Relaxed structures: Cmcm LaRh(010) on Fm-3m MgO(100)

5 cells of LaRh(010) on 9 of MgO(100), with [10-2] along [011]; the film is strained by +0.1% and −3.1% in the plane and +2.6% along its normal. The learned potential PET-MAD placed the film on the substrate, for up to three pairs of terminations. DFT then relaxed up to 6 Å on each side of the interface, with the rest of the substrate held and the rest of the film rigid, and the same atoms of each slab alone.

The interface (20 La, 81 Mg, 81 O and 20 Rh atoms), relaxed in r2SCAN+rVV10:
202
Lattice="8.8772 0 0 0 8.8772 0 0 0 43.2" pbc="T T F"
Mg 2.956 0 7.294
Mg 5.915 0 7.294
Mg 8.875 0 7.294
O 1.477 1.479 7.278
O 4.436 1.479 7.278
O 7.396 1.479 7.278
Mg 2.956 2.959 7.294
Mg 5.915 2.959 7.294
Mg 8.875 2.959 7.294
O 1.477 4.438 7.278
O 4.436 4.438 7.278
O 7.396 4.438 7.278
Mg 2.956 5.918 7.294
Mg 5.915 5.918 7.294
Mg 8.875 5.918 7.294
O 1.477 7.397 7.278
O 4.436 7.397 7.278
O 7.396 7.397 7.278
O 2.956 -0.001 9.401
O 5.915 -0.001 9.401
O 8.874 -0.001 9.401
Mg 1.477 1.479 9.382
Mg 4.436 1.479 9.382
Mg 7.395 1.479 9.382
O 2.956 2.958 9.401
O 5.915 2.958 9.401
O 8.874 2.958 9.401
Mg 1.477 4.439 9.382
Mg 4.436 4.439 9.382
Mg 7.395 4.439 9.382
O 2.956 5.918 9.401
O 5.915 5.918 9.401
O 8.874 5.918 9.401
Mg 1.477 7.397 9.382
Mg 4.436 7.397 9.382
Mg 7.395 7.397 9.382
Mg 2.957 0 11.477
Mg 5.916 0 11.477
Mg 8.875 0 11.477
O 1.478 1.479 11.494
O 4.437 1.479 11.494
O 7.396 1.479 11.494
Mg 2.957 2.959 11.477
Mg 5.916 2.959 11.477
Mg 8.875 2.959 11.477
O 1.478 4.438 11.494
O 4.437 4.438 11.494
O 7.396 4.438 11.494
Mg 2.957 5.918 11.477
Mg 5.916 5.918 11.477
Mg 8.875 5.918 11.477
O 1.478 7.397 11.494
O 4.437 7.397 11.494
O 7.396 7.397 11.494
O 0 0 13.576
O 2.959 0 13.576
O 5.918 0 13.576
Mg 1.48 1.48 13.576
Mg 4.439 1.48 13.576
Mg 7.398 1.48 13.576
O 0 2.959 13.576
O 2.959 2.959 13.576
O 5.918 2.959 13.576
Mg 1.48 4.439 13.576
Mg 4.439 4.439 13.576
Mg 7.398 4.439 13.576
O 0 5.918 13.576
O 2.959 5.918 13.576
O 5.918 5.918 13.576
Mg 1.48 7.398 13.576
Mg 4.439 7.398 13.576
Mg 7.398 7.398 13.576
Mg 0 0 15.669
Mg 2.959 0 15.669
Mg 5.918 0 15.669
O 1.48 1.48 15.669
O 4.439 1.48 15.669
O 7.398 1.48 15.669
Mg 0 2.959 15.669
Mg 2.959 2.959 15.669
Mg 5.918 2.959 15.669
O 1.48 4.439 15.669
O 4.439 4.439 15.669
O 7.398 4.439 15.669
Mg 0 5.918 15.669
Mg 2.959 5.918 15.669
Mg 5.918 5.918 15.669
O 1.48 7.398 15.669
O 4.439 7.398 15.669
O 7.398 7.398 15.669
O 0 0 17.761
O 2.959 0 17.761
O 5.918 0 17.761
Mg 1.48 1.48 17.761
Mg 4.439 1.48 17.761
Mg 7.398 1.48 17.761
O 0 2.959 17.761
O 2.959 2.959 17.761
O 5.918 2.959 17.761
Mg 1.48 4.439 17.761
Mg 4.439 4.439 17.761
Mg 7.398 4.439 17.761
O 0 5.918 17.761
O 2.959 5.918 17.761
O 5.918 5.918 17.761
Mg 1.48 7.398 17.761
Mg 4.439 7.398 17.761
Mg 7.398 7.398 17.761
Mg 0.005 0.005 19.859
Mg 2.955 0.001 19.862
Mg 5.919 0.004 19.862
O 1.483 1.481 19.863
O 4.435 1.479 19.861
O 7.399 1.476 19.863
Mg 0 2.959 19.868
Mg 2.954 2.964 19.858
Mg 5.923 2.954 19.859
O 1.478 4.442 19.863
O 4.442 4.439 19.861
O 7.394 4.437 19.863
Mg 2.959 5.914 19.862
Mg 5.922 5.918 19.862
Mg 8.873 5.914 19.858
O 1.48 7.394 19.862
O 4.439 7.398 19.866
O 7.397 7.402 19.861
O 0.017 0.01 21.948
O 5.93 2.942 21.948
O 2.948 2.976 21.946
O 8.861 5.908 21.946
Mg 7.384 7.411 21.949
O 5.907 0.002 21.973
Mg 1.472 1.506 21.983
Mg 4.426 1.468 21.95
Mg 7.426 1.486 21.983
O 0 2.959 21.974
Mg 1.452 4.433 21.982
Mg 7.405 4.412 21.982
Mg 4.452 4.451 21.95
O 2.971 5.917 21.974
O 5.918 5.929 21.972
Mg 1.494 7.384 21.951
Mg 4.438 7.398 21.965
O 2.959 8.867 21.973
O 4.401 1.491 24.022
Mg 5.895 2.906 23.986
Mg 2.982 3.012 23.978
O 4.476 4.427 24.023
Mg 8.822 5.947 23.982
O 1.474 7.359 24.023
O 7.403 7.435 24.017
Mg 0.056 8.847 23.986
Mg 5.903 0.03 24.085
O 1.525 1.504 24.143
O 7.351 4.418 24.145
O 1.456 4.488 24.147
Mg 2.976 5.887 24.091
Mg 5.947 5.932 24.085
Mg 2.929 8.866 24.089
O 7.423 1.43 24.155
O 4.439 7.4 24.253
Mg 0.002 2.963 24.409
La 7.85 0.467 26.991
La 2.585 1.931 27.017
La 6.297 4.028 27.018
La 1.024 5.509 26.992
La 4.44 7.416 27.01
Rh 0.004 2.981 27.614
Rh 7.134 6.403 27.648
Rh 1.744 8.438 27.648
Rh 5.407 1.114 27.66
Rh 3.468 4.863 27.658
Rh 8.876 7.425 29.577
Rh 3.575 0.322 29.685
Rh 7.104 2.146 29.663
Rh 1.775 3.827 29.66
Rh 5.302 5.648 29.686
La 0.883 1.202 30.28
La 4.438 2.987 30.254
La 7.995 4.77 30.281
La 2.646 6.551 30.266
La 6.231 8.298 30.266
La 3.551 0.321 32.877
La 7.102 2.097 32.877
La 1.776 3.872 32.877
La 5.327 5.648 32.877
La 0.001 7.423 32.877
Rh 0.892 1.211 33.426
Rh 4.443 2.986 33.426
Rh 7.994 4.762 33.426
Rh 2.667 6.537 33.426
Rh 6.218 8.313 33.426
Rh 8.001 0.306 35.489
Rh 2.675 2.082 35.489
Rh 6.225 3.857 35.489
Rh 0.899 5.633 35.489
Rh 4.45 7.408 35.489
La 5.334 1.197 36.076
La 0.007 2.973 36.076
La 3.558 4.748 36.076
La 7.109 6.524 36.076
La 1.783 8.299 36.076

The strained slab of Cmcm LaRh(010) alone (20 La and 20 Rh atoms), relaxed in r2SCAN+rVV10:
40
Lattice="8.8772 0 0 0 8.8772 0 0 0 22.4" pbc="T T F"
La 7.997 0.327 6.607
La 2.67 2.103 6.607
La 6.221 3.878 6.607
La 0.895 5.653 6.607
La 4.446 7.429 6.607
Rh 5.334 1.214 7.267
Rh 0.007 2.99 7.267
Rh 3.558 4.765 7.267
Rh 7.109 6.54 7.267
Rh 1.783 8.316 7.267
Rh 3.556 0.33 9.258
Rh 7.107 2.106 9.258
Rh 1.781 3.881 9.258
Rh 5.332 5.657 9.258
Rh 0.005 7.432 9.258
La 0.893 1.218 9.874
La 4.444 2.993 9.874
La 7.995 4.769 9.874
La 2.668 6.544 9.874
La 6.219 8.32 9.874
La 3.556 0.329 12.474
La 7.107 2.104 12.474
La 1.78 3.88 12.474
La 5.331 5.655 12.474
La 0.005 7.431 12.474
Rh 0.896 1.219 13.023
Rh 4.447 2.994 13.023
Rh 7.998 4.77 13.023
Rh 2.672 6.545 13.023
Rh 6.223 8.32 13.023
Rh 8.005 0.314 15.086
Rh 2.679 2.089 15.086
Rh 6.23 3.865 15.086
Rh 0.903 5.64 15.086
Rh 4.454 7.416 15.086
La 5.338 1.205 15.672
La 0.012 2.98 15.672
La 3.563 4.756 15.672
La 7.114 6.531 15.672
La 1.787 8.307 15.672
